Relaxed structures from a DFT study of InP (F-43m); in tension along [100]

They can include metastable forms, forms that only their symmetry keeps from distorting, and reference structures, such as a clean host or a free molecule. Many lattices were held, and may come from another functional.

The crystal (InP), relaxed in r2SCAN with its tensile strain held at 1% and its other strains free:
{"group": "I-4m2", "cell": {"a": 4.161, "c": 5.965}, "sites": [["In", "2a", 0, 0, 0], ["P", "2d", 0, 0.5, 0.75]]}

The crystal (InP), relaxed in r2SCAN with its tensile strain held at 2.5% and its other strains free:
{"group": "I-4m2", "cell": {"a": 4.14, "c": 6.054}, "sites": [["In", "2a", 0, 0, 0], ["P", "2d", 0, 0.5, 0.75]]}

The crystal (InP), relaxed in r2SCAN with its tensile strain held at 5% and its other strains free:
{"group": "I-4m2", "cell": {"a": 4.107, "c": 6.202}, "sites": [["In", "2a", 0, 0, 0], ["P", "2d", 0, 0.5, 0.75]]}

The crystal (InP), relaxed in r2SCAN with its tensile strain held at 7.5% and its other strains free:
{"group": "I-4m2", "cell": {"a": 4.076, "c": 6.349}, "sites": [["In", "2a", 0, 0, 0], ["P", "2d", 0, 0.5, 0.75]]}

The crystal (InP), relaxed in r2SCAN with its tensile strain held at 10% and its other strains free:
{"group": "I-4m2", "cell": {"a": 4.048, "c": 6.497}, "sites": [["In", "2a", 0, 0, 0], ["P", "2d", 0, 0.5, 0.75]]}

The crystal (InP), relaxed in r2SCAN with its tensile strain held at 12.5% and its other strains free:
{"group": "I-4m2", "cell": {"a": 4.023, "c": 6.645}, "sites": [["In", "2a", 0, 0, 0], ["P", "2d", 0, 0.5, 0.75]]}

The crystal (InP), relaxed in r2SCAN with its tensile strain held at 15% and its other strains free:
{"group": "I-4m2", "cell": {"a": 4.0, "c": 6.792}, "sites": [["In", "2a", 0, 0, 0], ["P", "2d", 0, 0.5, 0.75]]}

The crystal (InP), relaxed in r2SCAN with its tensile strain held at 17.5% and its other strains free:
{"group": "I-4m2", "cell": {"a": 3.981, "c": 6.94}, "sites": [["In", "2a", 0, 0, 0], ["P", "2d", 0, 0.5, 0.75]]}

The crystal (InP), relaxed in r2SCAN with its tensile strain held at 20% and its other strains free:
{"group": "I-4m2", "cell": {"a": 3.963, "c": 7.088}, "sites": [["In", "2a", 0, 0, 0], ["P", "2d", 0, 0.5, 0.75]]}

The crystal (InP), relaxed in r2SCAN with its tensile strain held at 22.5% and its other strains free:
{"group": "I-4m2", "cell": {"a": 3.948, "c": 7.235}, "sites": [["In", "2a", 0, 0, 0], ["P", "2d", 0, 0.5, 0.75]]}

The crystal (InP), relaxed in r2SCAN with its tensile strain held at 25% and its other strains free:
{"group": "I-4m2", "cell": {"a": 3.935, "c": 7.383}, "sites": [["In", "2a", 0, 0, 0], ["P", "2d", 0, 0.5, 0.75]]}

The crystal (InP), relaxed in r2SCAN with its tensile strain held at 27.5% and its other strains free:
{"group": "I-4m2", "cell": {"a": 3.921, "c": 7.531}, "sites": [["In", "2a", 0, 0, 0], ["P", "2d", 0, 0.5, 0.75]]}

The crystal (InP), relaxed in r2SCAN with its tensile strain held at 30% and its other strains free:
{"group": "I-4m2", "cell": {"a": 3.905, "c": 7.678}, "sites": [["In", "2a", 0, 0, 0], ["P", "2d", 0, 0.5, 0.75]]}

The crystal (InP), relaxed in r2SCAN with its tensile strain held at 32.5% and its other strains free:
{"group": "I-4m2", "cell": {"a": 3.883, "c": 7.826}, "sites": [["In", "2a", 0, 0, 0], ["P", "2d", 0, 0.5, 0.75]]}

The crystal (InP), relaxed in r2SCAN with its tensile strain held at 37.5% and its other strains free:
{"group": "I-4m2", "cell": {"a": 3.825, "c": 8.121}, "sites": [["In", "2a", 0, 0, 0], ["P", "2d", 0, 0.5, 0.75]]}

The crystal (InP), relaxed in r2SCAN with its tensile strain held at 40% and its other strains free:
{"group": "I-4m2", "cell": {"a": 3.769, "c": 8.269}, "sites": [["In", "2a", 0, 0, 0], ["P", "2d", 0, 0.5, 0.75]]}

The crystal (InP), relaxed in r2SCAN with its tensile strain held at 35% and its other strains free:
{"group": "I-4m2", "cell": {"a": 3.858, "c": 7.974}, "sites": [["In", "2a", 0, 0, 0], ["P", "2d", 0, 0.5, 0.75]]}

The crystal (InP), relaxed in PBEsol with its tensile strain held at 1% and its other strains free:
{"group": "I-4m2", "cell": {"a": 4.142, "c": 5.938}, "sites": [["In", "2a", 0, 0, 0], ["P", "2d", 0, 0.5, 0.75]]}

The crystal (InP), relaxed in PBEsol with its tensile strain held at 2.5% and its other strains free:
{"group": "I-4m2", "cell": {"a": 4.12, "c": 6.026}, "sites": [["In", "2a", 0, 0, 0], ["P", "2d", 0, 0.5, 0.75]]}

The crystal (InP), relaxed in PBEsol with its tensile strain held at 5% and its other strains free:
{"group": "I-4m2", "cell": {"a": 4.087, "c": 6.173}, "sites": [["In", "2a", 0, 0, 0], ["P", "2d", 0, 0.5, 0.75]]}

The crystal (InP), relaxed in PBEsol with its tensile strain held at 7.5% and its other strains free:
{"group": "I-4m2", "cell": {"a": 4.055, "c": 6.32}, "sites": [["In", "2a", 0, 0, 0], ["P", "2d", 0, 0.5, 0.75]]}

The crystal (InP), relaxed in PBEsol with its tensile strain held at 10% and its other strains free:
{"group": "I-4m2", "cell": {"a": 4.027, "c": 6.467}, "sites": [["In", "2a", 0, 0, 0], ["P", "2d", 0, 0.5, 0.75]]}

The crystal (InP), relaxed in PBEsol with its tensile strain held at 12.5% and its other strains free:
{"group": "I-4m2", "cell": {"a": 4.0, "c": 6.614}, "sites": [["In", "2a", 0, 0, 0], ["P", "2d", 0, 0.5, 0.75]]}

The crystal (InP), relaxed in PBEsol with its tensile strain held at 15% and its other strains free:
{"group": "I-4m2", "cell": {"a": 3.977, "c": 6.761}, "sites": [["In", "2a", 0, 0, 0], ["P", "2d", 0, 0.5, 0.75]]}

The crystal (InP), relaxed in PBEsol with its tensile strain held at 17.5% and its other strains free:
{"group": "I-4m2", "cell": {"a": 3.955, "c": 6.908}, "sites": [["In", "2a", 0, 0, 0], ["P", "2d", 0, 0.5, 0.75]]}

The crystal (InP), relaxed in PBEsol with its tensile strain held at 20% and its other strains free:
{"group": "I-4m2", "cell": {"a": 3.936, "c": 7.055}, "sites": [["In", "2a", 0, 0, 0], ["P", "2d", 0, 0.5, 0.75]]}

The crystal (InP), relaxed in PBEsol with its tensile strain held at 22.5% and its other strains free:
{"group": "I-4m2", "cell": {"a": 3.918, "c": 7.202}, "sites": [["In", "2a", 0, 0, 0], ["P", "2d", 0, 0.5, 0.75]]}

The crystal (InP), relaxed in PBEsol with its tensile strain held at 25% and its other strains free:
{"group": "I-4m2", "cell": {"a": 3.899, "c": 7.348}, "sites": [["In", "2a", 0, 0, 0], ["P", "2d", 0, 0.5, 0.75]]}

The crystal (InP), relaxed in PBEsol with its tensile strain held at 27.5% and its other strains free:
{"group": "I-4m2", "cell": {"a": 3.876, "c": 7.495}, "sites": [["In", "2a", 0, 0, 0], ["P", "2d", 0, 0.5, 0.75]]}

The crystal (InP), relaxed in PBEsol with its tensile strain held at 30% and its other strains free:
{"group": "I-4m2", "cell": {"a": 3.848, "c": 7.642}, "sites": [["In", "2a", 0, 0, 0], ["P", "2d", 0, 0.5, 0.75]]}

The crystal (InP), relaxed in PBEsol with its tensile strain held at 35% and its other strains free:
{"group": "I-4m2", "cell": {"a": 3.776, "c": 7.936}, "sites": [["In", "2a", 0, 0, 0], ["P", "2d", 0, 0.5, 0.75]]}

The crystal (InP), relaxed in PBEsol with its tensile strain held at 32.5% and its other strains free:
{"group": "I-4m2", "cell": {"a": 3.817, "c": 7.789}, "sites": [["In", "2a", 0, 0, 0], ["P", "2d", 0, 0.5, 0.75]]}

The crystal (InP), relaxed in RPBE with its tensile strain held at 1% and its other strains free:
{"group": "I-4m2", "cell": {"a": 4.241, "c": 6.077}, "sites": [["In", "2a", 0, 0, 0], ["P", "2d", 0, 0.5, 0.75]]}

The crystal (InP), relaxed in RPBE with its tensile strain held at 2.5% and its other strains free:
{"group": "I-4m2", "cell": {"a": 4.22, "c": 6.167}, "sites": [["In", "2a", 0, 0, 0], ["P", "2d", 0, 0.5, 0.75]]}

The crystal (InP), relaxed in RPBE with its tensile strain held at 5% and its other strains free:
{"group": "I-4m2", "cell": {"a": 4.189, "c": 6.317}, "sites": [["In", "2a", 0, 0, 0], ["P", "2d", 0, 0.5, 0.75]]}

The crystal (InP), relaxed in RPBE with its tensile strain held at 7.5% and its other strains free:
{"group": "I-4m2", "cell": {"a": 4.16, "c": 6.468}, "sites": [["In", "2a", 0, 0, 0], ["P", "2d", 0, 0.5, 0.75]]}

The crystal (InP), relaxed in RPBE with its tensile strain held at 10% and its other strains free:
{"group": "I-4m2", "cell": {"a": 4.135, "c": 6.618}, "sites": [["In", "2a", 0, 0, 0], ["P", "2d", 0, 0.5, 0.75]]}

The crystal (InP), relaxed in RPBE with its tensile strain held at 12.5% and its other strains free:
{"group": "I-4m2", "cell": {"a": 4.111, "c": 6.769}, "sites": [["In", "2a", 0, 0, 0], ["P", "2d", 0, 0.5, 0.75]]}

The crystal (InP), relaxed in RPBE with its tensile strain held at 15% and its other strains free:
{"group": "I-4m2", "cell": {"a": 4.091, "c": 6.919}, "sites": [["In", "2a", 0, 0, 0], ["P", "2d", 0, 0.5, 0.75]]}

The crystal (InP), relaxed in RPBE with its tensile strain held at 17.5% and its other strains free:
{"group": "I-4m2", "cell": {"a": 4.074, "c": 7.069}, "sites": [["In", "2a", 0, 0, 0], ["P", "2d", 0, 0.5, 0.75]]}

The crystal (InP), relaxed in RPBE with its tensile strain held at 20% and its other strains free:
{"group": "I-4m2", "cell": {"a": 4.059, "c": 7.22}, "sites": [["In", "2a", 0, 0, 0], ["P", "2d", 0, 0.5, 0.75]]}

The crystal (InP), relaxed in RPBE with its tensile strain held at 22.5% and its other strains free:
{"group": "I-4m2", "cell": {"a": 4.046, "c": 7.37}, "sites": [["In", "2a", 0, 0, 0], ["P", "2d", 0, 0.5, 0.75]]}

The crystal (InP), relaxed in RPBE with its tensile strain held at 25% and its other strains free:
{"group": "I-4m2", "cell": {"a": 4.034, "c": 7.521}, "sites": [["In", "2a", 0, 0, 0], ["P", "2d", 0, 0.5, 0.75]]}

The crystal (InP), relaxed in RPBE with its tensile strain held at 27.5% and its other strains free:
{"group": "I-4m2", "cell": {"a": 4.021, "c": 7.671}, "sites": [["In", "2a", 0, 0, 0], ["P", "2d", 0, 0.5, 0.75]]}

The crystal (InP), relaxed in RPBE with its tensile strain held at 30% and its other strains free:
{"group": "I-4m2", "cell": {"a": 4.005, "c": 7.822}, "sites": [["In", "2a", 0, 0, 0], ["P", "2d", 0, 0.5, 0.75]]}

The crystal (InP), relaxed in RPBE with its tensile strain held at 32.5% and its other strains free:
{"group": "I-4m2", "cell": {"a": 3.984, "c": 7.972}, "sites": [["In", "2a", 0, 0, 0], ["P", "2d", 0, 0.5, 0.75]]}

The crystal (InP), relaxed in RPBE with its tensile strain held at 37.5% and its other strains free:
{"group": "I-4m2", "cell": {"a": 3.932, "c": 8.273}, "sites": [["In", "2a", 0, 0, 0], ["P", "2d", 0, 0.5, 0.75]]}

The crystal (InP), relaxed in RPBE with its tensile strain held at 40% and its other strains free:
{"group": "I-4m2", "cell": {"a": 3.883, "c": 8.423}, "sites": [["In", "2a", 0, 0, 0], ["P", "2d", 0, 0.5, 0.75]]}

The crystal (InP), relaxed in RPBE with its tensile strain held at 35% and its other strains free:
{"group": "I-4m2", "cell": {"a": 3.959, "c": 8.122}, "sites": [["In", "2a", 0, 0, 0], ["P", "2d", 0, 0.5, 0.75]]}
